Relaxed structures: Ba2Cu2HfS5

Films of Ba2Cu2HfS5 with (010) faces were cut to different thicknesses. Each has the bulk's composition, and bare surfaces. Indices refer to the conventional cell of the ordered crystal (C2/m). The in-plane lattice was held at the bulk's, and all atoms relaxed.

The (010) surface of Ba2Cu2HfS5 (C2/m), 3.9 Å film, relaxed in r2SCAN:
20
Lattice="12.6861 -0.0108 0 -2.2967 8.8965 0 0 0 14.9435" pbc="T T F"
S 7.008 3.023 6.083
S 3.382 5.862 6.083
S -1.148 4.448 6.202
S 1.091 1.534 6.553
S 9.299 7.351 6.553
Ba 8.877 0.014 6.988
Hf 5.195 4.443 6.964
Ba 1.513 8.871 6.988
Cu 11.797 2.509 7.181
Cu -1.407 6.377 7.181
Cu 6.084 1.923 7.762
Cu 4.305 6.963 7.762
Hf 0 0 7.98
Ba 9.004 4.418 7.956
Ba 1.385 4.468 7.956
S 4.104 2.909 8.391
S 6.286 5.977 8.391
S 6.343 -0.005 8.742
S 10.873 1.409 8.861
S -0.484 7.477 8.861

The (010) surface of Ba2Cu2HfS5 (C2/m), 3.9 Å film, relaxed in PBEsol:
20
Lattice="12.5129 0.0006 0 -2.2575 8.7324 0 0 0 14.9435" pbc="T T F"
S 6.958 2.941 6.057
S 3.297 5.792 6.057
S -1.129 4.366 6.187
S 1.088 1.506 6.612
S 9.167 7.227 6.612
Hf 5.128 4.366 6.885
Ba 8.752 0.051 6.996
Ba 1.503 8.682 6.996
Cu 11.641 2.475 7.212
Cu -1.386 6.258 7.212
Cu 6 1.892 7.731
Cu 4.256 6.841 7.731
Ba 8.888 4.316 7.947
Ba 1.367 4.417 7.947
Hf 0 0 8.058
S 4.039 2.861 8.331
S 6.216 5.872 8.331
S 6.256 0 8.757
S 10.683 1.426 8.886
S -0.427 7.307 8.886

The (010) surface of Ba2Cu2HfS5 (C2/m), 5.8 Å film, relaxed in r2SCAN:
30
Lattice="12.6861 -0.0108 0 -2.2967 8.8965 0 0 0 16.8871" pbc="T T F"
S 6.709 2.741 6.174
S -1.148 4.448 6.248
S 3.68 6.145 6.174
Ba 3.87 0.345 6.428
Ba 6.52 8.541 6.428
S 1.076 1.484 6.637
S 9.314 7.402 6.637
Hf 5.195 4.443 6.928
Cu 11.793 2.401 7.011
Cu -1.404 6.485 7.011
Hf 0 0 8.444
S 6.343 -0.005 8.444
S 10.37 1.383 8.444
Cu 6.391 2.26 8.444
S 3.914 2.957 8.444
Ba 9.236 4.427 8.444
Ba 1.153 4.459 8.444
S 6.475 5.928 8.444
Cu 3.998 6.625 8.444
S 0.02 7.503 8.444
Cu 11.793 2.401 9.876
Cu -1.404 6.485 9.876
Hf 5.195 4.443 9.959
S 1.076 1.484 10.25
S 9.314 7.402 10.25
Ba 3.87 0.345 10.459
Ba 6.52 8.541 10.459
S -1.148 4.448 10.639
S 6.709 2.741 10.713
S 3.68 6.145 10.713

The (010) surface of Ba2Cu2HfS5 (C2/m), 5.8 Å film, relaxed in PBEsol:
30
Lattice="12.5129 0.0006 0 -2.2575 8.7324 0 0 0 16.8871" pbc="T T F"
S 6.641 2.663 6.197
S -1.129 4.366 6.25
S 3.614 6.07 6.197
Ba 3.855 0.371 6.456
Ba 6.4 8.362 6.456
S 1.072 1.48 6.65
S 9.183 7.253 6.65
Hf 5.128 4.366 6.946
Cu 11.614 2.361 7.05
Cu -1.359 6.372 7.05
Hf 0 0 8.444
S 6.256 0 8.444
S 10.189 1.349 8.444
Cu 6.315 2.237 8.444
S 3.854 2.867 8.444
Ba 1.159 4.374 8.444
Ba 9.096 4.359 8.444
S 6.402 5.866 8.444
Cu 3.941 6.496 8.444
S 0.067 7.384 8.444
Cu 11.614 2.361 9.837
Cu -1.359 6.372 9.837
Hf 5.128 4.366 9.941
S 1.072 1.48 10.237
S 9.183 7.253 10.237
Ba 3.855 0.371 10.431
Ba 6.4 8.362 10.431
S -1.129 4.366 10.637
S 6.641 2.663 10.69
S 3.614 6.07 10.69

The (010) surface of Ba2Cu2HfS5 (C2/m), 7.8 Å film, relaxed in r2SCAN:
40
Lattice="12.6861 -0.0108 0 -2.2967 8.8965 0 0 0 18.8306" pbc="T T F"
S -1.148 4.448 5.946
S 6.741 2.837 6.276
S 3.649 6.049 6.276
S 1.119 1.531 6.494
S 9.27 7.355 6.494
Ba 4.035 0.438 6.692
Ba 6.355 8.447 6.692
Cu 11.782 2.419 6.821
Cu -1.393 6.467 6.821
Hf 5.195 4.443 7.205
Ba 9.183 4.347 7.917
Ba 1.206 4.539 7.917
Hf 0 0 8.003
S 10.504 1.376 8.349
S -0.115 7.51 8.349
Cu 6.394 2.24 8.54
Cu 3.995 6.645 8.54
S 6.343 -0.005 8.698
S 4.058 2.969 8.695
S 6.331 5.917 8.695
S 1.136 1.474 10.136
S -1.148 4.448 10.133
S 9.253 7.412 10.136
Cu 11.487 2.192 10.29
Cu -1.097 6.694 10.29
S 7.376 3.056 10.481
S 3.013 5.829 10.481
Hf 5.195 4.443 10.827
Ba 8.698 0.085 10.913
Ba 1.692 8.801 10.913
Hf 0 0 11.625
Cu 6.099 2.013 12.01
Cu 4.291 6.872 12.01
Ba 1.16 4.005 12.139
Ba 9.229 4.881 12.139
S 4.076 2.912 12.336
S 6.314 5.973 12.336
S 11.14 1.595 12.554
S -0.751 7.291 12.554
S 6.343 -0.005 12.885

The (010) surface of Ba2Cu2HfS5 (C2/m), 7.8 Å film, relaxed in PBEsol:
40
Lattice="12.5129 0.0006 0 -2.2575 8.7324 0 0 0 18.8306" pbc="T T F"
S -1.129 4.366 5.967
S 6.66 2.73 6.305
S 3.596 6.003 6.305
S 1.133 1.517 6.559
S 9.122 7.216 6.559
Ba 4.011 0.418 6.742
Ba 6.244 8.315 6.742
Cu 11.624 2.379 6.877
Cu -1.369 6.354 6.877
Hf 5.128 4.366 7.197
Ba 9.052 4.262 7.922
Ba 1.204 4.471 7.922
Hf 0 0 8.068
S 10.327 1.36 8.378
S -0.071 7.373 8.378
Cu 6.293 2.219 8.559
Cu 3.962 6.514 8.559
S 3.985 2.908 8.689
S 6.27 5.825 8.689
S 6.256 0 8.777
S 1.142 1.459 10.141
S -1.129 4.366 10.053
S 9.113 7.274 10.141
Cu 11.348 2.149 10.271
Cu -1.092 6.584 10.271
S 7.314 3.007 10.453
S 2.941 5.726 10.453
Hf 5.128 4.366 10.762
Ba 8.589 0.105 10.909
Ba 1.666 8.628 10.909
Hf 0 0 11.634
Cu 6.017 1.988 11.954
Cu 4.239 6.745 11.954
Ba 1.117 3.948 12.089
Ba 9.139 4.785 12.089
S 3.995 2.849 12.272
S 6.261 5.884 12.272
S 10.981 1.637 12.526
S -0.725 7.096 12.526
S 6.256 0 12.864

The (010) surface of Ba2Cu2HfS5 (C2/m), 7.8 Å film, relaxed in r2SCAN+rVV10:
40
Lattice="12.6094 -0.0018 0 -2.2766 8.8335 0 0 0 18.8306" pbc="T T F"
S -1.138 4.417 5.951
S 6.718 2.808 6.276
S 3.615 6.024 6.276
S 1.122 1.521 6.51
S 9.211 7.311 6.51
Ba 4.025 0.41 6.683
Ba 6.308 8.422 6.683
Cu 11.704 2.403 6.834
Cu -1.371 6.429 6.834
Hf 5.166 4.416 7.197
Ba 9.127 4.339 7.937
Ba 1.206 4.493 7.937
Hf 0 0 8.025
S 10.423 1.375 8.363
S -0.091 7.456 8.363
Cu 6.364 2.235 8.537
Cu 3.968 6.597 8.537
S 6.305 -0.001 8.714
S 4.035 2.94 8.689
S 6.298 5.891 8.689
S 1.132 1.476 10.142
S -1.138 4.417 10.117
S 9.201 7.356 10.142
Cu 11.411 2.179 10.293
Cu -1.079 6.652 10.293
S 7.352 3.039 10.468
S 2.98 5.793 10.468
Hf 5.166 4.416 10.805
Ba 8.649 0.075 10.893
Ba 1.684 8.757 10.893
Hf 0 0 11.633
Cu 6.072 2.011 11.997
Cu 4.261 6.821 11.997
Ba 1.141 4.006 12.148
Ba 9.191 4.825 12.148
S 4.044 2.895 12.321
S 6.288 5.937 12.321
S 11.058 1.606 12.554
S -0.725 7.225 12.554
S 6.305 -0.001 12.88
